Relaxed structures from a DFT study of Al on Si's site at the Si core of the basal 30° Shockley partial in SiC (P63mc)

They can include metastable forms and reference structures, such as a clean host or a free molecule. Learned potentials proposed many of the starting structures, and made any amorphous part.

The defect in the perfect supercell (AlC448Si447, net moment 0.9 μB), relaxed in r2SCAN:
896
Lattice="18.6574 -20.1532 -1.5388 18.6574 20.1532 1.5388 0 0 12.3107" pbc="T T T"
Si 17.771 -17.631 0
C 17.768 -15.735 0
Si 15.993 -15.115 0
Si 21.323 -15.114 0
C 15.991 -13.226 0
C 21.323 -13.225 0
Si 14.215 -12.596 0
Si 19.546 -12.595 0
Si 24.876 -12.596 0
C 14.215 -10.701 0
C 19.546 -10.7 0
C 24.877 -10.701 0
Si 10.661 -10.078 0
Si 15.992 -10.078 0
Si 21.323 -10.077 0
Si 26.654 -10.078 0
C 10.662 -8.19 0
C 15.992 -8.189 0
C 21.323 -8.188 0
C 26.654 -8.189 0
Si 7.108 -7.559 0
Si 12.438 -7.558 0
Si 17.769 -7.558 0
Si 23.1 -7.558 0
Si 28.431 -7.558 0
C 7.111 -5.666 0
C 12.439 -5.664 0
C 17.769 -5.663 0
C 23.099 -5.663 0
C 28.43 -5.664 -0.001
Si 5.331 -5.04 0.001
Si 10.661 -5.04 0
Si 15.992 -5.04 0
Si 21.323 -5.039 0
Si 26.654 -5.04 -0.001
Si 31.986 -5.039 -0.002
C 5.347 -3.152 -0.007
C 10.663 -3.151 0
C 15.992 -3.151 0
C 21.323 -3.151 0
C 26.653 -3.151 -0.001
C 31.982 -3.151 -0.001
Si 3.558 -2.524 0.008
Si 8.885 -2.52 0
Si 14.215 -2.52 0
Si 19.546 -2.52 0
Si 24.877 -2.52 0
Si 30.208 -2.52 -0.001
C 3.555 -0.624 0.002
C 8.885 -0.625 0.001
C 14.216 -0.625 0.001
C 19.546 -0.626 0
C 24.877 -0.625 0
C 30.207 -0.625 -0.001
C 35.539 -0.626 -0.002
Si 0.008 0.01 0.012
Si 5.327 -0.001 0.003
Si 10.661 -0.001 0.001
Si 15.992 -0.002 0
Si 21.323 -0.001 0
Si 26.654 -0.001 0
Si 31.987 -0.002 0
C 18.652 -18.249 1.547
Si 20.434 -17.631 1.538
C 15.104 -15.739 1.539
C 20.435 -15.734 1.54
Si 18.657 -15.114 1.539
C 13.326 -13.227 1.539
C 18.657 -13.225 1.539
C 23.989 -13.225 1.54
Si 16.88 -12.595 1.539
Si 22.211 -12.595 1.539
C 11.55 -10.702 1.539
C 16.88 -10.7 1.539
C 22.211 -10.7 1.539
Si 13.326 -10.078 1.539
Si 18.657 -10.077 1.539
Si 23.988 -10.077 1.539
C 7.997 -8.191 1.539
C 13.326 -8.189 1.539
C 18.657 -8.188 1.539
C 23.988 -8.189 1.539
C 29.319 -8.189 1.538
Si 9.773 -7.559 1.539
Si 15.103 -7.558 1.539
Si 20.434 -7.558 1.539
Si 25.765 -7.558 1.539
C 9.774 -5.664 1.539
C 15.104 -5.663 1.539
C 20.434 -5.663 1.539
C 25.765 -5.663 1.538
C 31.096 -5.664 1.538
Si 7.996 -5.04 1.539
Si 13.326 -5.04 1.539
Si 18.657 -5.039 1.539
Si 23.988 -5.039 1.538
Si 29.32 -5.04 1.538
C 8.001 -3.152 1.54
C 13.327 -3.151 1.539
C 18.657 -3.151 1.539
C 23.988 -3.151 1.538
C 29.318 -3.151 1.538
Si 6.22 -2.521 1.54
Si 11.55 -2.52 1.539
Si 16.881 -2.52 1.539
Si 22.211 -2.52 1.539
Si 27.542 -2.52 1.538
Si 32.878 -2.52 1.537
C 6.22 -0.625 1.54
C 11.55 -0.625 1.54
C 16.881 -0.625 1.539
C 22.211 -0.625 1.539
C 27.542 -0.625 1.538
C 32.873 -0.625 1.538
C 0.889 -0.538 1.54
Si 2.655 0.01 1.541
Si 7.995 -0.001 1.54
Si 13.327 -0.002 1.54
Si 18.658 -0.001 1.539
Si 23.988 -0.001 1.539
Si 29.32 -0.001 1.538
Si 34.657 -0.005 1.538
C 2.675 1.904 1.539
C 7.997 1.888 1.539
C 13.327 1.887 1.539
C 18.657 1.887 1.539
C 23.988 1.887 1.539
C 29.319 1.887 1.538
C 34.651 1.888 1.538
Si 4.444 2.525 1.54
Si 9.773 2.519 1.54
Si 15.104 2.518 1.539
Si 20.434 2.518 1.539
Si 25.765 2.518 1.539
Si 31.097 2.518 1.539
C 4.446 4.42 1.539
C 9.773 4.413 1.539
C 15.104 4.412 1.539
C 20.434 4.412 1.539
C 25.765 4.412 1.539
C 31.096 4.413 1.539
Si 7.996 5.037 1.539
Si 13.327 5.037 1.539
Si 18.657 5.037 1.539
Si 23.988 5.037 1.538
Si 29.319 5.037 1.539
C 7.996 6.926 1.539
C 13.327 6.925 1.539
C 18.657 6.924 1.539
C 23.988 6.925 1.539
C 29.319 6.925 1.539
Si 11.55 7.557 1.539
Si 16.881 7.556 1.539
Si 22.211 7.556 1.539
Si 27.542 7.556 1.539
C 16.881 9.45 1.539
C 22.211 9.45 1.539
C 11.55 9.451 1.539
C 27.542 9.451 1.539
Si 13.327 10.075 1.539
Si 18.658 10.076 1.539
Si 23.988 10.073 1.539
C 13.327 11.963 1.538
C 18.657 11.962 1.538
C 23.99 11.959 1.538
Si 15.105 12.595 1.538
Si 20.434 12.6 1.54
C 15.104 14.489 1.537
C 20.434 14.49 1.54
Si 18.652 15.124 1.527
C 18.617 16.974 1.469
Si 16.887 17.626 1.525
Si 17.768 -17.628 3.08
C 17.767 -15.733 3.081
Si 15.991 -15.114 3.078
Si 21.322 -15.115 3.078
C 15.991 -13.225 3.078
C 21.323 -13.225 3.078
Si 14.215 -12.596 3.078
Si 19.546 -12.595 3.078
Si 24.877 -12.596 3.078
C 14.215 -10.701 3.078
C 19.546 -10.7 3.078
C 24.877 -10.701 3.078
Si 10.661 -10.078 3.078
Si 15.992 -10.078 3.078
Si 21.323 -10.077 3.078
Si 26.654 -10.078 3.078
C 10.662 -8.19 3.078
C 15.992 -8.189 3.078
C 21.323 -8.188 3.078
C 26.654 -8.189 3.077
Si 7.108 -7.56 3.079
Si 12.438 -7.558 3.078
Si 17.769 -7.558 3.078
Si 23.1 -7.558 3.078
Si 28.431 -7.558 3.077
C 7.112 -5.666 3.079
C 12.439 -5.664 3.078
C 17.769 -5.663 3.078
C 23.099 -5.663 3.077
C 28.43 -5.664 3.077
Si 5.332 -5.039 3.077
Si 10.661 -5.04 3.078
Si 15.992 -5.04 3.078
Si 21.323 -5.039 3.077
Si 26.654 -5.04 3.077
Si 31.986 -5.039 3.076
C 5.349 -3.152 3.088
C 10.663 -3.151 3.079
C 15.992 -3.151 3.078
C 21.323 -3.151 3.077
C 26.653 -3.151 3.077
C 31.983 -3.151 3.076
Si 3.56 -2.526 3.069
Si 8.885 -2.52 3.079
Si 14.215 -2.52 3.078
Si 19.546 -2.52 3.078
Si 24.877 -2.52 3.077
Si 30.208 -2.52 3.076
C 3.555 -0.625 3.077
C 8.885 -0.625 3.079
C 14.215 -0.625 3.078
C 19.546 -0.626 3.078
C 24.877 -0.625 3.077
C 30.207 -0.625 3.077
C 35.54 -0.625 3.078
Si 0.008 0.011 3.069
Si 5.328 -0.002 3.079
Si 10.661 -0.001 3.079
Si 15.992 -0.002 3.078
Si 21.323 -0.001 3.078
Si 26.654 -0.001 3.077
Si 31.987 -0.002 3.077
C 5.332 1.889 3.078
C 10.662 1.887 3.078
C 15.992 1.887 3.078
C 21.323 1.887 3.078
C 26.654 1.887 3.077
C 31.985 1.888 3.077
Si 7.107 2.519 3.079
Si 12.438 2.518 3.078
Si 17.769 2.518 3.078
Si 23.1 2.518 3.078
Si 28.431 2.518 3.077
Si 33.763 2.518 3.077
C 7.109 4.414 3.078
C 12.438 4.413 3.078
C 17.769 4.412 3.078
C 23.1 4.412 3.078
C 28.43 4.413 3.077
Si 5.331 5.039 3.078
Si 10.661 5.037 3.078
Si 15.992 5.037 3.078
Si 21.323 5.037 3.077
Si 26.654 5.036 3.077
Si 31.985 5.037 3.077
C 10.662 6.925 3.078
C 15.992 6.924 3.078
C 21.323 6.924 3.078
C 26.653 6.925 3.078
Si 8.884 7.557 3.078
Si 14.216 7.556 3.078
Si 19.546 7.557 3.078
Si 24.876 7.556 3.078
Si 30.207 7.556 3.078
C 19.546 9.449 3.078
C 24.877 9.45 3.078
C 8.885 9.452 3.078
C 14.216 9.45 3.078
Si 10.662 10.075 3.078
Si 15.993 10.076 3.078
Si 21.323 10.076 3.078
Si 26.653 10.074 3.078
C 15.993 11.963 3.077
C 21.324 11.962 3.078
Si 12.439 12.595 3.077
Si 17.771 12.6 3.078
Si 23.104 12.591 3.079
C 17.77 14.489 3.077
C 23.112 14.475 3.078
Si 15.997 15.117 3.076
Si 21.334 15.123 3.077
C 15.994 17.002 3.076
C 21.411 16.972 3.079
Al 19.544 17.641 3.074
C 18.656 -18.264 4.617
Si 20.434 -17.635 4.616
C 15.103 -15.739 4.617
C 20.434 -15.738 4.617
Si 18.657 -15.114 4.617
C 13.326 -13.227 4.617
C 18.658 -13.225 4.617
C 23.988 -13.227 4.617
Si 16.881 -12.596 4.617
Si 22.211 -12.596 4.617
C 11.55 -10.702 4.617
C 16.88 -10.7 4.617
C 22.211 -10.7 4.617
Si 13.326 -10.078 4.617
Si 18.657 -10.077 4.617
Si 23.988 -10.077 4.617
C 7.997 -8.191 4.618
C 13.327 -8.189 4.617
C 18.657 -8.188 4.617
C 23.988 -8.189 4.616
C 29.319 -8.19 4.616
Si 9.773 -7.559 4.617
Si 15.103 -7.558 4.617
Si 20.434 -7.558 4.617
Si 25.765 -7.558 4.616
C 9.775 -5.664 4.618
C 15.104 -5.663 4.617
C 20.434 -5.663 4.616
C 25.765 -5.663 4.616
C 31.095 -5.664 4.615
Si 7.997 -5.039 4.618
Si 13.326 -5.04 4.617
Si 18.657 -5.039 4.616
Si 23.988 -5.039 4.616
Si 29.319 -5.04 4.615
C 8.003 -3.151 4.62
C 13.328 -3.151 4.617
C 18.657 -3.151 4.617
C 23.988 -3.151 4.616
C 29.317 -3.151 4.615
Si 6.224 -2.52 4.62
Si 11.55 -2.52 4.617
Si 16.881 -2.52 4.617
Si 22.211 -2.52 4.616
Si 27.541 -2.52 4.615
Si 32.868 -2.52 4.617
C 0.887 -0.625 4.616
C 6.221 -0.624 4.618
C 11.55 -0.625 4.617
C 16.881 -0.625 4.617
C 22.211 -0.625 4.616
C 27.542 -0.625 4.616
C 32.872 -0.625 4.616
Si 2.664 -0.005 4.614
Si 7.996 -0.001 4.618
Si 13.327 -0.001 4.617
Si 18.658 -0.001 4.617
Si 23.988 -0.001 4.616
Si 29.32 -0.001 4.616
Si 34.654 -0.002 4.614
C 2.665 1.888 4.616
C 7.997 1.888 4.617
C 13.327 1.887 4.617
C 18.657 1.887 4.617
C 23.988 1.887 4.616
C 29.319 1.887 4.616
C 34.649 1.889 4.617
Si 4.441 2.518 4.617
Si 9.773 2.519 4.617
Si 15.104 2.518 4.617
Si 20.434 2.518 4.617
Si 25.765 2.518 4.616
Si 31.097 2.518 4.616
C 4.442 4.414 4.617
C 9.773 4.413 4.617
C 15.104 4.412 4.617
C 20.434 4.412 4.616
C 25.765 4.412 4.616
C 31.095 4.413 4.616
Si 7.996 5.037 4.617
Si 13.327 5.037 4.616
Si 18.657 5.037 4.616
Si 23.988 5.037 4.616
Si 29.319 5.037 4.616
C 7.996 6.926 4.617
C 13.327 6.925 4.616
C 18.658 6.924 4.617
C 23.988 6.924 4.617
C 29.319 6.925 4.617
Si 11.55 7.557 4.616
Si 16.881 7.556 4.616
Si 22.211 7.556 4.616
Si 27.542 7.556 4.617
C 16.881 9.449 4.616
C 22.211 9.45 4.617
C 11.55 9.451 4.616
C 27.542 9.45 4.617
Si 13.328 10.075 4.616
Si 18.658 10.076 4.617
Si 23.988 10.073 4.618
C 13.327 11.963 4.616
C 18.657 11.961 4.617
C 23.99 11.959 4.619
Si 15.105 12.595 4.616
Si 20.434 12.599 4.617
C 15.104 14.489 4.616
C 20.435 14.488 4.617
Si 18.652 15.121 4.625
Si 16.888 17.628 4.623
C 18.618 16.971 4.69
Si 17.77 -17.634 6.156
C 17.768 -15.738 6.155
Si 15.992 -15.116 6.155
Si 21.322 -15.116 6.155
C 15.992 -13.226 6.155
C 21.323 -13.226 6.155
Si 14.215 -12.596 6.155
Si 19.546 -12.595 6.155
Si 24.876 -12.596 6.155
C 14.215 -10.701 6.156
C 19.546 -10.7 6.155
C 24.877 -10.701 6.155
Si 10.661 -10.078 6.156
Si 15.992 -10.078 6.156
Si 21.323 -10.077 6.155
Si 26.654 -10.078 6.155
C 10.662 -8.19 6.156
C 15.992 -8.189 6.155
C 21.323 -8.188 6.155
C 26.653 -8.189 6.155
Si 7.107 -7.558 6.156
Si 12.438 -7.558 6.156
Si 17.769 -7.558 6.155
Si 23.1 -7.558 6.155
Si 28.43 -7.558 6.155
C 7.108 -5.664 6.156
C 12.439 -5.664 6.156
C 17.769 -5.663 6.155
C 23.099 -5.663 6.155
C 28.429 -5.664 6.154
Si 5.329 -5.039 6.155
Si 10.662 -5.04 6.156
Si 15.992 -5.04 6.155
Si 21.323 -5.039 6.155
Si 26.653 -5.04 6.154
Si 31.983 -5.04 6.154
C 5.333 -3.151 6.157
C 10.664 -3.151 6.157
C 15.993 -3.151 6.156
C 21.323 -3.151 6.155
C 26.652 -3.151 6.154
C 31.978 -3.152 6.156
Si 3.551 -2.52 6.153
Si 8.887 -2.519 6.157
Si 14.216 -2.52 6.156
Si 19.546 -2.52 6.155
Si 24.876 -2.52 6.154
Si 30.204 -2.52 6.155
C 3.554 -0.625 6.156
C 8.886 -0.625 6.157
C 14.216 -0.625 6.156
C 19.546 -0.626 6.155
C 24.876 -0.625 6.155
C 30.206 -0.625 6.155
C 35.538 -0.625 6.155
Si 0.002 -0.002 6.154
Si 5.33 -0.001 6.156
Si 10.662 -0.001 6.156
Si 15.992 -0.002 6.156
Si 21.323 -0.001 6.155
Si 26.654 -0.001 6.155
Si 31.985 -0.001 6.155
C 5.331 1.888 6.156
C 10.662 1.887 6.156
C 15.992 1.887 6.155
C 21.323 1.887 6.155
C 26.653 1.887 6.155
C 31.983 1.888 6.155
Si 7.107 2.519 6.156
Si 12.438 2.518 6.156
Si 17.769 2.518 6.155
Si 23.1 2.518 6.155
Si 28.431 2.518 6.155
Si 33.761 2.518 6.155
C 7.108 4.413 6.156
C 12.438 4.413 6.155
C 17.769 4.412 6.155
C 23.1 4.412 6.155
C 28.43 4.413 6.155
Si 5.33 5.037 6.155
Si 10.661 5.037 6.155
Si 15.992 5.037 6.155
Si 21.323 5.036 6.155
Si 26.654 5.036 6.155
Si 31.984 5.037 6.155
C 10.662 6.925 6.155
C 15.992 6.924 6.155
C 21.323 6.924 6.155
C 26.653 6.925 6.155
Si 8.885 7.557 6.155
Si 14.215 7.556 6.155
Si 19.546 7.556 6.155
Si 24.876 7.556 6.156
Si 30.207 7.556 6.155
C 14.215 9.449 6.155
C 19.546 9.449 6.155
C 24.877 9.449 6.156
C 8.885 9.451 6.155
Si 10.662 10.075 6.155
Si 15.992 10.073 6.155
Si 21.323 10.075 6.155
Si 26.653 10.074 6.156
C 15.99 11.959 6.155
C 21.323 11.962 6.156
Si 12.439 12.595 6.155
Si 17.768 12.59 6.159
Si 23.099 12.595 6.156
C 17.764 14.474 6.164
C 23.101 14.488 6.156
Si 15.993 15.113 6.155
Si 21.32 15.117 6.152
C 15.978 17.001 6.163
C 21.324 17.002 6.156
Si 19.533 17.627 6.154
C 18.656 -18.264 7.694
Si 20.433 -17.635 7.696
C 15.103 -15.739 7.694
C 20.434 -15.738 7.694
Si 18.657 -15.114 7.693
C 13.326 -13.227 7.694
C 18.658 -13.225 7.694
C 23.988 -13.227 7.694
Si 16.881 -12.596 7.694
Si 22.211 -12.596 7.694
C 11.55 -10.702 7.694
C 16.88 -10.7 7.694
C 22.211 -10.7 7.694
Si 13.326 -10.078 7.694
Si 18.657 -10.077 7.694
Si 23.988 -10.077 7.694
C 7.996 -8.19 7.695
C 13.327 -8.189 7.694
C 18.657 -8.188 7.694
C 23.988 -8.189 7.694
C 29.318 -8.19 7.694
Si 9.773 -7.558 7.695
Si 15.104 -7.558 7.694
Si 20.434 -7.558 7.694
Si 25.765 -7.558 7.694
C 9.773 -5.664 7.695
C 15.104 -5.663 7.694
C 20.434 -5.663 7.694
C 25.765 -5.663 7.693
C 31.093 -5.665 7.693
Si 7.995 -5.039 7.695
Si 13.327 -5.04 7.694
Si 18.657 -5.039 7.694
Si 23.988 -5.039 7.694
Si 29.318 -5.04 7.693
C 7.998 -3.151 7.695
C 13.328 -3.151 7.695
C 18.657 -3.151 7.694
C 23.988 -3.151 7.694
C 29.314 -3.151 7.693
Si 6.218 -2.519 7.695
Si 11.551 -2.52 7.695
Si 16.881 -2.52 7.694
Si 22.211 -2.52 7.694
Si 27.54 -2.52 7.693
Si 32.87 -2.52 7.692
C 0.888 -0.624 7.695
C 6.22 -0.625 7.695
C 11.551 -0.625 7.695
C 16.881 -0.625 7.695
C 22.211 -0.625 7.694
C 27.541 -0.625 7.694
C 32.872 -0.625 7.693
Si 2.665 -0.002 7.696
Si 7.995 -0.001 7.695
Si 13.327 -0.001 7.695
Si 18.658 -0.001 7.694
Si 23.988 -0.001 7.694
Si 29.319 -0.001 7.694
Si 34.652 -0.002 7.694
C 2.665 1.888 7.695
C 7.996 1.888 7.695
C 13.327 1.887 7.694
C 18.657 1.887 7.694
C 23.988 1.887 7.694
C 29.318 1.887 7.694
C 34.649 1.888 7.694
Si 4.441 2.518 7.695
Si 9.773 2.519 7.695
Si 15.104 2.518 7.694
Si 20.434 2.518 7.694
Si 25.765 2.518 7.694
Si 31.096 2.518 7.694
C 4.442 4.414 7.694
C 9.773 4.413 7.694
C 15.104 4.412 7.694
C 20.434 4.412 7.694
C 25.765 4.412 7.694
C 31.095 4.413 7.694
Si 7.996 5.037 7.694
Si 13.327 5.037 7.694
Si 18.657 5.036 7.694
Si 23.988 5.036 7.694
Si 29.319 5.037 7.694
C 7.996 6.926 7.694
C 13.327 6.924 7.694
C 18.658 6.924 7.694
C 23.988 6.924 7.694
C 29.318 6.925 7.694
Si 11.55 7.556 7.694
Si 16.881 7.556 7.694
Si 22.211 7.556 7.694
Si 27.542 7.556 7.694
C 16.881 9.449 7.694
C 22.212 9.45 7.694
C 11.55 9.451 7.694
C 27.542 9.451 7.695
Si 13.327 10.075 7.694
Si 18.659 10.073 7.695
Si 23.988 10.075 7.695
C 13.326 11.962 7.694
C 18.658 11.958 7.696
C 23.988 11.963 7.695
Si 15.104 12.594 7.694
Si 20.434 12.595 7.695
C 15.1 14.487 7.695
C 20.434 14.488 7.695
Si 18.655 15.114 7.694
C 18.657 17.001 7.707
Si 16.88 17.632 7.693
Si 17.768 -17.628 9.232
C 17.767 -15.733 9.23
Si 15.992 -15.114 9.232
Si 21.322 -15.115 9.233
C 15.991 -13.225 9.233
C 21.323 -13.225 9.233
Si 14.215 -12.596 9.233
Si 19.546 -12.595 9.233
Si 24.877 -12.596 9.233
C 14.215 -10.701 9.233
C 19.546 -10.7 9.233
C 24.877 -10.701 9.233
Si 10.661 -10.078 9.233
Si 15.992 -10.078 9.233
Si 21.323 -10.077 9.233
Si 26.654 -10.078 9.233
C 10.662 -8.19 9.233
C 15.992 -8.189 9.233
C 21.323 -8.188 9.233
C 26.653 -8.189 9.233
Si 7.107 -7.558 9.234
Si 12.438 -7.558 9.233
Si 17.769 -7.558 9.233
Si 23.1 -7.558 9.233
Si 28.431 -7.558 9.233
C 7.108 -5.664 9.233
C 12.439 -5.664 9.233
C 17.769 -5.663 9.233
C 23.099 -5.663 9.233
C 28.429 -5.664 9.232
Si 5.329 -5.039 9.234
Si 10.661 -5.04 9.233
Si 15.992 -5.04 9.233
Si 21.323 -5.039 9.233
Si 26.653 -5.04 9.232
Si 31.983 -5.04 9.231
C 5.332 -3.151 9.233
C 10.664 -3.151 9.233
C 15.993 -3.151 9.233
C 21.323 -3.151 9.233
C 26.652 -3.151 9.233
C 31.977 -3.151 9.229
Si 3.55 -2.52 9.236
Si 8.886 -2.519 9.232
Si 14.216 -2.52 9.233
Si 19.546 -2.52 9.233
Si 24.876 -2.52 9.232
Si 30.204 -2.52 9.231
C 3.554 -0.625 9.234
C 8.886 -0.625 9.234
C 14.216 -0.625 9.234
C 19.546 -0.626 9.233
C 24.876 -0.625 9.233
C 30.206 -0.625 9.232
C 35.537 -0.626 9.232
Si 0.002 -0.002 9.237
Si 5.329 -0.001 9.235
Si 10.662 -0.001 9.234
Si 15.992 -0.002 9.233
Si 21.323 -0.001 9.233
Si 26.654 -0.001 9.233
Si 31.985 -0.001 9.233
C 5.33 1.888 9.234
C 10.662 1.887 9.233
C 15.992 1.887 9.233
C 21.323 1.887 9.233
C 26.653 1.887 9.233
C 31.983 1.888 9.232
Si 7.107 2.519 9.234
Si 12.438 2.518 9.233
Si 17.769 2.518 9.233
Si 23.1 2.518 9.233
Si 28.431 2.518 9.233
Si 33.761 2.518 9.233
C 7.108 4.414 9.233
C 12.438 4.413 9.233
C 17.769 4.412 9.233
C 23.1 4.412 9.233
C 28.43 4.413 9.233
Si 5.33 5.037 9.233
Si 10.661 5.037 9.233
Si 15.992 5.036 9.233
Si 21.323 5.036 9.233
Si 26.653 5.037 9.233
Si 31.984 5.037 9.233
C 10.662 6.925 9.233
C 15.992 6.924 9.233
C 21.323 6.924 9.233
C 26.653 6.925 9.233
Si 8.884 7.557 9.233
Si 14.215 7.556 9.233
Si 19.546 7.555 9.233
Si 24.876 7.556 9.233
Si 30.207 7.556 9.233
C 14.215 9.45 9.233
C 19.547 9.448 9.233
C 8.884 9.451 9.233
C 24.877 9.45 9.233
Si 10.662 10.075 9.233
Si 15.993 10.074 9.233
Si 21.323 10.075 9.233
Si 26.653 10.075 9.234
C 15.992 11.961 9.232
C 21.323 11.963 9.233
Si 12.438 12.595 9.233
Si 17.77 12.593 9.233
Si 23.099 12.595 9.234
C 17.767 14.485 9.233
C 23.1 14.489 9.233
Si 15.992 15.113 9.231
Si 21.321 15.115 9.233
C 15.988 17 9.232
C 21.324 17.003 9.234
Si 19.544 17.633 9.233
C 18.652 -18.249 10.764
Si 20.433 -17.631 10.774
C 15.104 -15.739 10.772
C 20.435 -15.734 10.772
Si 18.657 -15.114 10.771
C 13.326 -13.227 10.772
C 18.657 -13.225 10.772
C 23.989 -13.225 10.771
Si 16.88 -12.595 10.772
Si 22.211 -12.595 10.772
C 11.55 -10.702 10.772
C 16.88 -10.7 10.772
C 22.211 -10.7 10.772
Si 13.326 -10.078 10.772
Si 18.657 -10.077 10.772
Si 23.988 -10.077 10.772
C 7.997 -8.19 10.772
C 13.327 -8.189 10.772
C 18.657 -8.188 10.772
C 23.988 -8.189 10.772
C 29.319 -8.19 10.771
Si 9.773 -7.559 10.772
Si 15.104 -7.558 10.772
Si 20.434 -7.558 10.772
Si 25.765 -7.558 10.772
C 9.774 -5.664 10.772
C 15.104 -5.663 10.772
C 20.434 -5.663 10.772
C 25.765 -5.663 10.771
C 31.095 -5.664 10.771
Si 7.996 -5.039 10.771
Si 13.326 -5.04 10.772
Si 18.657 -5.039 10.772
Si 23.988 -5.039 10.771
Si 29.319 -5.039 10.771
C 8.002 -3.151 10.77
C 13.328 -3.151 10.772
C 18.657 -3.151 10.772
C 23.988 -3.151 10.772
C 29.317 -3.151 10.771
Si 6.223 -2.519 10.769
Si 11.55 -2.52 10.772
Si 16.881 -2.52 10.772
Si 22.211 -2.52 10.772
Si 27.542 -2.52 10.771
Si 32.868 -2.521 10.767
C 0.886 -0.625 10.773
C 6.221 -0.624 10.772
C 11.55 -0.625 10.773
C 16.881 -0.625 10.772
C 22.211 -0.625 10.772
C 27.542 -0.625 10.771
C 32.872 -0.625 10.77
Si 2.663 -0.005 10.777
Si 7.996 -0.001 10.773
Si 13.327 -0.001 10.773
Si 18.658 -0.001 10.772
Si 23.988 -0.001 10.772
Si 29.32 -0.001 10.772
Si 34.654 -0.002 10.774
C 2.665 1.888 10.773
C 7.997 1.888 10.772
C 13.327 1.887 10.772
C 18.657 1.887 10.772
C 23.988 1.887 10.772
C 29.319 1.887 10.771
C 34.649 1.889 10.77
Si 4.441 2.518 10.774
Si 9.773 2.519 10.772
Si 15.104 2.518 10.772
Si 20.434 2.518 10.772
Si 25.765 2.518 10.772
Si 31.097 2.518 10.772
C 4.442 4.415 10.772
C 9.773 4.413 10.772
C 15.104 4.412 10.772
C 20.434 4.412 10.772
C 25.765 4.412 10.772
C 31.095 4.413 10.772
Si 7.996 5.037 10.772
Si 13.327 5.037 10.772
Si 18.657 5.036 10.772
Si 23.988 5.036 10.771
Si 29.319 5.037 10.772
C 7.996 6.926 10.772
C 13.327 6.925 10.772
C 18.657 6.924 10.772
C 23.988 6.924 10.772
C 29.319 6.925 10.772
Si 11.55 7.556 10.772
Si 16.881 7.556 10.772
Si 22.211 7.556 10.772
Si 27.542 7.556 10.772
C 16.881 9.449 10.772
C 11.55 9.451 10.772
C 22.211 9.45 10.772
C 27.542 9.451 10.772
Si 13.327 10.075 10.772
Si 18.659 10.073 10.771
Si 23.988 10.075 10.772
C 13.326 11.962 10.771
C 18.658 11.958 10.77
C 23.988 11.963 10.772
Si 15.104 12.594 10.771
Si 20.434 12.596 10.773
C 15.1 14.487 10.769
C 20.434 14.489 10.772
Si 18.655 15.114 10.771
C 18.657 17.002 10.76
Si 16.879 17.631 10.77
C 5.332 1.889 12.311
C 10.662 1.887 12.311
C 15.992 1.887 12.311
C 21.323 1.887 12.311
C 26.654 1.887 12.31
C 31.985 1.888 12.31
Si 7.107 2.519 12.311
Si 12.438 2.518 12.311
Si 17.769 2.518 12.311
Si 23.1 2.518 12.311
Si 28.431 2.518 12.311
Si 33.763 2.518 12.311
C 7.109 4.414 12.311
C 12.438 4.413 12.311
C 17.769 4.412 12.311
C 23.1 4.412 12.31
C 28.43 4.413 12.31
Si 5.331 5.039 12.31
Si 10.661 5.037 12.311
Si 15.992 5.037 12.311
Si 21.323 5.037 12.31
Si 26.654 5.036 12.31
Si 31.985 5.037 12.31
C 10.662 6.925 12.311
C 15.992 6.924 12.311
C 21.323 6.924 12.311
C 26.653 6.925 12.311
Si 8.884 7.557 12.311
Si 14.215 7.556 12.311
Si 19.546 7.556 12.311
Si 24.876 7.556 12.31
Si 30.207 7.556 12.311
C 14.214 9.449 12.31
C 19.546 9.449 12.311
C 24.877 9.449 12.31
C 8.885 9.451 12.311
Si 10.662 10.075 12.311
Si 15.992 10.074 12.311
Si 21.323 10.076 12.311
Si 26.653 10.075 12.311
C 15.99 11.959 12.31
C 21.323 11.963 12.311
Si 12.439 12.595 12.31
Si 17.767 12.591 12.308
Si 23.099 12.595 12.312
C 17.764 14.475 12.302
C 23.101 14.489 12.311
Si 15.993 15.114 12.307
Si 21.32 15.117 12.314
C 15.976 17.001 12.301
C 21.323 17.003 12.312
Si 19.531 17.627 12.311
